Relaxed surfaces of CsAs4O6I (P6/mmm)

Miller indices refer to the conventional cell with roughly a = 5.3 Å, c = 9.6 Å. A slab's termination, or an adsorbate's site, needn't be the most stable one. Unless it was free, the lattice is the bulk crystal's, which may come from another functional.

A (0001) slab (16 As, 4 Cs, 4 I and 24 O atoms), relaxed in r2SCAN+rVV10:
48
Lattice="5.3422 0 0 0 9.253 0 0 0 35.6439" pbc="T T F"
I 0 0 8.612
As 2.671 1.537 10.137
As 2.671 7.716 10.137
As 0 3.077 10.2
As 0 6.176 10.2
O 2.671 0 11.096
O 1.353 2.341 11.135
O 3.99 2.341 11.135
O 1.353 6.912 11.135
O 3.99 6.912 11.135
O 0 4.627 11.165
Cs 0 0 12.991
Cs 2.671 4.627 13.078
O 2.671 0 14.915
O 1.335 2.312 14.923
O 4.008 2.312 14.923
O 0 4.627 14.93
O 1.335 6.941 14.923
O 4.008 6.941 14.923
As 2.671 1.539 15.882
As 0 3.081 15.888
As 0 6.172 15.888
As 2.671 7.714 15.882
I 0 0 17.828
I 2.671 4.627 17.815
As 2.671 1.545 19.755
As 0 3.088 19.762
As 0 6.165 19.762
As 2.671 7.708 19.755
O 2.671 0 20.714
O 1.337 2.315 20.721
O 4.006 2.315 20.721
O 0 4.627 20.729
O 1.337 6.938 20.721
O 4.006 6.938 20.721
Cs 0 0 22.566
Cs 2.671 4.627 22.653
O 2.671 0 24.479
O 1.318 2.286 24.509
O 4.024 2.286 24.509
O 0 4.627 24.548
O 1.318 6.967 24.509
O 4.024 6.967 24.509
As 2.671 1.55 25.444
As 2.671 7.703 25.444
As 0 3.09 25.507
As 0 6.163 25.507
I 2.671 4.627 27.032

A (0001) slab (24 As, 6 Cs, 6 I and 36 O atoms), relaxed in r2SCAN+rVV10 with the first 26 atoms held:
72
Lattice="5.3422 0 0 0 9.253 0 0 0 45.2758" pbc="T T F"
I 0 0 17.822
I 2.671 4.627 17.822
As 2.671 1.542 19.751
As 0 3.084 19.751
As 0 6.169 19.751
As 2.671 7.711 19.751
O 2.671 0 20.739
O 1.336 2.313 20.739
O 4.007 2.313 20.739
O 0 4.627 20.739
O 1.336 6.94 20.739
O 4.007 6.94 20.739
Cs 0 0 22.638
Cs 2.671 4.627 22.638
O 2.671 0 24.537
O 1.336 2.313 24.537
O 4.007 2.313 24.537
O 0 4.627 24.537
O 1.336 6.94 24.537
O 4.007 6.94 24.537
As 2.671 1.542 25.525
As 0 3.084 25.525
As 0 6.169 25.525
As 2.671 7.711 25.525
I 0 0 27.454
I 2.671 4.627 27.454
I 0 0 8.612
As 2.671 1.537 10.137
As 2.671 7.716 10.137
As 0 3.077 10.2
As 0 6.176 10.2
O 2.671 0 11.096
O 1.353 2.341 11.135
O 3.99 2.341 11.135
O 1.353 6.912 11.135
O 3.99 6.912 11.135
O 0 4.627 11.165
Cs 0 0 12.991
Cs 2.671 4.627 13.078
O 2.671 0 14.915
O 1.335 2.312 14.923
O 4.008 2.312 14.923
O 0 4.627 14.93
O 1.335 6.941 14.923
O 4.008 6.941 14.923
As 2.671 1.539 15.882
As 0 3.081 15.888
As 0 6.172 15.888
As 2.671 7.714 15.882
As 2.671 1.545 29.387
As 0 3.088 29.394
As 0 6.165 29.394
As 2.671 7.708 29.387
O 2.671 0 30.346
O 1.337 2.315 30.353
O 4.006 2.315 30.353
O 0 4.627 30.361
O 1.337 6.938 30.353
O 4.006 6.938 30.353
Cs 0 0 32.198
Cs 2.671 4.627 32.285
O 2.671 0 34.111
O 1.318 2.286 34.141
O 4.024 2.286 34.141
O 1.318 6.967 34.141
O 4.024 6.967 34.141
O 0 4.627 34.18
As 2.671 1.55 35.076
As 0 3.09 35.139
As 0 6.163 35.139
As 2.671 7.703 35.076
I 2.671 4.627 36.664
